Relaxed structures: F-43m CdSe(110) on I-42d ZnSnSb2(110)

2 cells of CdSe(110) on 1 of ZnSnSb2(110), with [1-1-2] along [1-11]; the film is strained by +3.2% and +2.9% in the plane and −2.9% along its normal. The learned potential PET-MAD placed the film on the substrate, for up to three pairs of terminations. DFT then relaxed up to 6 Å on each side of the interface, with the rest of the substrate held and the rest of the film rigid, and the same atoms of each slab alone.

The interface (22 Cd, 20 Sb, 22 Se, 10 Sn and 10 Zn atoms), relaxed in r2SCAN+rVV10:
84
Lattice="7.7172 0 0 -2.595 7.2678 0 0 0 57.6" pbc="T T F"
Sb -1.461 6.548 7.045
Sb 3.665 2.76 7.086
Zn 3.426 0.208 7.847
Sn 6.096 3.931 7.84
Sb 2.646 6.464 9.432
Zn -2.51 7.201 9.393
Sn 2.552 3.642 9.529
Sb -0.058 2.574 9.692
Sb -1.382 6.269 11.623
Sn 3.859 0 11.76
Zn -1.298 3.634 11.76
Sb 3.919 2.823 11.879
Sb 0.06 2.823 13.864
Sn 0 0 13.983
Zn 2.561 3.634 13.983
Sb 2.484 6.262 14.102
Sb 3.782 2.628 16.087
Zn 3.859 0 16.206
Sn -1.298 3.634 16.206
Sb -1.238 6.457 16.325
Sb 2.621 6.457 18.31
Zn 0 0 18.429
Sn 2.561 3.634 18.429
Sb -0.077 2.628 18.548
Sb -1.375 6.262 20.533
Sn 3.859 0 20.652
Zn -1.298 3.634 20.652
Sb 3.919 2.823 20.771
Sb 0.063 2.799 22.73
Zn 2.564 3.63 22.881
Sn -2.585 7.243 22.887
Sb 2.483 6.265 22.976
Sb 3.784 2.608 24.987
Sn -1.294 3.628 25.044
Zn 1.292 7.232 25.083
Sb -1.224 6.444 25.232
Sn 2.5 3.741 27.235
Sb 2.554 6.526 27.236
Zn 5.08 7.184 27.327
Sb -0.082 2.595 27.36
Cd 3.612 0.057 29.387
Cd 6.207 3.858 29.411
Se -1.542 6.521 29.439
Se 3.642 2.845 29.459
Cd 7.402 0.185 31.525
Cd 2.23 3.842 31.547
Se -0.262 2.869 31.567
Se 2.302 6.509 31.588
Se 3.599 2.865 33.619
Cd 6.108 3.821 33.65
Se -1.562 6.5 33.627
Cd 3.534 0.183 33.658
Cd 7.419 0.171 35.727
Se -0.254 2.858 35.726
Cd 2.262 3.805 35.727
Se 2.307 6.492 35.726
Cd 3.56 0.171 37.826
Se 3.605 2.858 37.825
Cd 6.121 3.805 37.826
Se -1.551 6.492 37.825
Cd 7.419 0.171 39.925
Se -0.254 2.858 39.924
Cd 2.262 3.805 39.925
Se 2.307 6.492 39.924
Cd 3.56 0.171 42.024
Se 3.605 2.858 42.023
Cd 6.121 3.805 42.024
Se -1.551 6.492 42.023
Cd 7.419 0.171 44.123
Se -0.254 2.858 44.122
Cd 2.262 3.805 44.123
Se 2.307 6.492 44.122
Cd 3.531 0.195 46.169
Se 3.574 2.882 46.248
Cd 6.092 3.829 46.169
Se -1.582 6.516 46.248
Se -0.281 2.875 48.29
Se 2.28 6.509 48.29
Cd 7.388 0.193 48.413
Cd 2.232 3.826 48.413
Cd 3.161 0.448 49.857
Cd 5.722 4.082 49.857
Se 3.483 2.941 50.548
Se -1.673 6.575 50.548

The strained slab of F-43m CdSe(110) alone (22 Cd and 22 Se atoms), relaxed in r2SCAN+rVV10:
44
Lattice="7.7172 0 0 -2.595 7.2678 0 0 0 34.56" pbc="T T F"
Se 3.483 2.934 6.657
Se -1.673 6.567 6.659
Cd 3.158 0.442 7.346
Cd 5.719 4.076 7.345
Cd 7.387 0.184 8.791
Cd 2.232 3.818 8.791
Se -0.282 2.868 8.912
Se 2.281 6.503 8.912
Cd 3.53 0.181 11.032
Se 3.568 2.873 10.956
Cd 6.09 3.816 11.033
Se -1.588 6.509 10.954
Cd 7.417 0.164 13.083
Se -0.256 2.851 13.082
Cd 2.26 3.798 13.083
Se 2.305 6.484 13.082
Cd 3.558 0.164 15.182
Se 3.603 2.851 15.181
Cd 6.119 3.798 15.182
Se -1.554 6.484 15.181
Cd 7.417 0.164 17.281
Se -0.256 2.851 17.28
Cd 2.26 3.798 17.281
Se 2.305 6.484 17.28
Cd 3.558 0.164 19.38
Se 3.603 2.851 19.379
Cd 6.119 3.798 19.38
Se -1.554 6.484 19.379
Cd 7.417 0.164 21.479
Se -0.256 2.851 21.478
Cd 2.26 3.798 21.479
Se 2.305 6.484 21.478
Cd 3.529 0.188 23.525
Cd 6.09 3.821 23.525
Se 3.572 2.875 23.603
Se -1.584 6.508 23.603
Se -0.284 2.868 25.645
Se 2.278 6.502 25.645
Cd 7.386 0.185 25.769
Cd 2.229 3.819 25.769
Cd 3.159 0.441 27.213
Cd 5.72 4.075 27.213
Se 3.481 2.934 27.903
Se -1.676 6.568 27.903
